Relaxed surfaces of ZrFeSb (F-43m)

Miller indices refer to the conventional cell with roughly a = 6.2 Å. A slab's termination, or an adsorbate's site, needn't be the most stable one. Unless it was free, the lattice is the bulk crystal's, which may come from another functional.

A (111) slab (4 Fe, 4 Sb and 4 Zr atoms, net moment 5.7 μB), relaxed in r2SCAN with the first 6 atoms held:
12
Lattice="4.3641 0 0 -2.1821 3.7794 0 0 0 27.4715" pbc="T T F"
Sb 2.182 1.26 11.063
Fe 0 0 11.954
Zr 0 2.52 12.845
Sb 0 0 14.627
Fe 0 2.52 15.517
Zr 2.182 1.26 16.408
Sb 0 2.52 7.538
Fe 2.182 1.26 8.201
Zr 0 0 9.325
Sb 0 2.52 18.198
Fe 2.182 1.26 19.1
Zr 0 0 19.921

A (100) slab (8 Fe, 8 Sb and 8 Zr atoms, net moment 8.2 μB), relaxed in r2SCAN:
24
Lattice="6.1718 0 0 0 6.1718 0 0 0 27.3436" pbc="T T F"
Fe 1.543 4.629 7.621
Sb 3.097 0.011 9.01
Sb 6.16 3.074 9.01
Zr 6.152 0.02 9.135
Zr 3.106 3.066 9.135
Fe 1.543 1.543 10.569
Fe 4.629 4.629 10.569
Zr 0.006 3.092 12.089
Zr 3.08 6.166 12.089
Sb 6.169 0.003 12.162
Sb 3.089 3.083 12.162
Fe 4.629 1.543 13.671
Fe 1.543 4.629 13.672
Sb 0.003 3.089 15.181
Sb 3.083 6.169 15.181
Zr 6.166 0.006 15.254
Zr 3.092 3.08 15.254
Fe 1.543 1.543 16.774
Fe 4.629 4.629 16.774
Zr 0.02 3.106 18.209
Zr 3.066 6.152 18.209
Sb 3.074 3.097 18.334
Sb 0.011 6.16 18.334
Fe 4.629 1.543 19.722

A (110) slab (5 Fe, 5 Sb and 5 Zr atoms, net moment 4.6 μB), relaxed in r2SCAN:
15
Lattice="4.3641 0 0 0 6.1718 0 0 0 23.7282" pbc="T T F"
Fe 2.182 1.577 7.456
Sb 0 3.044 7.484
Zr 0 6.014 7.648
Sb 2.182 0.03 9.721
Zr 2.182 3.148 9.693
Fe 0 4.696 9.669
Fe 2.182 1.581 11.864
Sb 0 3.084 11.864
Zr 0 6.151 11.864
Sb 2.182 0.03 14.008
Zr 2.182 3.148 14.035
Fe 0 4.696 14.059
Zr 0 6.014 16.08
Sb 0 3.044 16.244
Fe 2.182 1.577 16.272

A (331) slab (8 Fe, 8 Sb and 8 Zr atoms, net moment 10 μB), relaxed in r2SCAN with the first 10 atoms held:
24
Lattice="4.3641 0 0 2.1821 9.5114 0 0 0 25.6193" pbc="T T F"
Fe 2.182 8.51 10.686
Zr 4.364 7.008 11.04
Sb 4.364 4.005 11.748
Fe 2.182 2.503 12.102
Zr 4.364 1.001 12.456
Sb 2.182 7.509 13.164
Fe 4.364 6.007 13.518
Zr 2.182 4.505 13.872
Sb 2.182 1.502 14.58
Fe 0 0 14.934
Sb 4.364 2.814 7.541
Fe 2.182 1.438 7.882
Zr 2.182 9.352 8.442
Sb 2.182 6.485 8.925
Fe 4.364 5.027 9.003
Zr 2.182 3.44 9.672
Sb 2.182 0.445 10.419
Zr 4.364 7.938 15.277
Sb 4.364 4.944 15.929
Fe 2.182 3.493 16.358
Zr 4.364 2.026 16.746
Sb 2.182 8.503 17.452
Fe 4.364 6.998 17.79
Zr 2.182 5.291 17.933

A (210) slab (16 Fe, 16 Sb and 16 Zr atoms, net moment 20 μB), relaxed in r2SCAN:
48
Lattice="6.1718 0 0 0 13.8006 0 0 0 26.0405" pbc="T T F"
Fe 4.513 2.222 7.587
Sb 3.016 0.061 8.105
Sb 0.033 6.955 8.162
Zr 0.047 0.09 8.403
Zr 3.235 7.009 8.431
Fe 1.585 4.83 8.681
Fe 4.551 11.768 8.796
Sb 0.02 2.831 9.578
Zr 0.049 9.601 9.565
Sb 3.133 9.7 9.606
Zr 3.076 2.718 9.689
Fe 1.458 0.69 10.276
Fe 4.608 7.599 10.265
Zr 0.009 5.572 10.912
Zr 3.072 12.492 10.936
Sb 3.11 5.515 10.995
Sb 6.168 12.393 10.969
Fe 4.633 3.466 11.641
Fe 1.53 10.348 11.604
Zr 6.169 1.373 12.297
Zr 3.097 8.281 12.32
Sb 6.17 8.293 12.35
Sb 3.083 1.377 12.379
Fe 1.523 6.222 13.014
Fe 4.609 13.099 13.027
Zr 3.083 4.148 13.743
Sb 6.169 4.143 13.661
Zr 0.011 11.039 13.72
Sb 3.084 11.028 13.691
Fe 1.547 2.055 14.4
Fe 4.616 8.973 14.436
Sb 0.024 0.005 15.045
Zr 6.158 6.829 15.104
Sb 3.082 6.928 15.072
Zr 3.095 13.749 15.128
Fe 4.544 4.83 15.764
Fe 1.522 11.722 15.775
Zr 6.162 2.802 16.352
Sb 0.047 9.62 16.435
Sb 3.105 2.689 16.462
Zr 3.135 9.72 16.476
Fe 1.465 7.553 17.244
Fe 4.671 0.69 17.36
Zr 3.133 5.43 17.637
Zr 0.149 12.312 17.609
Sb 6.102 5.459 17.936
Sb 3.119 12.366 17.878
Fe 1.427 3.299 18.453
